Relaxed crystal structures

Tl2NiMnO6 (R3), relaxed in r2SCAN+U:
{"group": "R3", "cell": {"a": 5.371, "c": 13.428}, "sites": [["Tl", "3a", 0, 0, 0.287], ["Tl", "3a", 0, 0, 0.7872], ["Mn", "3a", 0, 0, 0.0193], ["Ni", "3a", 0, 0, 0.5214], ["O", "9b", 0.0628, 0.3269, 0.0956], ["O", "9b", 0.6435, 0.9239, 0.5996]]}

Tl2NiGeO6 (P21/c), relaxed in r2SCAN+U:
{"group": "P2_1/n", "cell": {"a": 5.292, "b": 5.416, "c": 7.718, "beta": 90.15}, "sites": [["Tl", "4e", 0.9834, 0.0488, 0.248], ["Ni", "2c", 0, 0.5, 0], ["Ge", "2b", 0.5, 0, 0], ["O", "4e", 0.1103, 0.4495, 0.2635], ["O", "4e", 0.6861, 0.2867, 0.0641], ["O", "4e", 0.2121, 0.1928, 0.9447]]}

Tl2NiMnO6 (R3), relaxed in r2SCAN+U:
{"group": "R3", "cell": {"a": 5.331, "c": 14.359}, "sites": [["Tl", "3a", 0, 0, 0.36], ["Tl", "3a", 0, 0, 0.6189], ["Mn", "3a", 0, 0, 0.1452], ["Ni", "3a", 0, 0, 0.8318], ["O", "9b", 0.2954, 0.0221, 0.2279], ["O", "9b", 0.666, 0.9481, 0.7433]]}

Tl2NiMnO6 (Ibca), relaxed in r2SCAN+U:
{"group": "Ibca", "cell": {"a": 9.845, "b": 9.838, "c": 10.097}, "sites": [["Mn", "8b", 0.25, 0.25, 0.25], ["Ni", "8c", 0.4607, 0, 0.25], ["Tl", "8d", 0.25, 0.4675, 0], ["Tl", "8e", 0, 0.25, 0.4618], ["O", "16f", 0.3794, 0.1682, 0.3731], ["O", "16f", 0.3824, 0.3815, 0.1757], ["O", "16f", 0.1687, 0.3813, 0.3652]]}
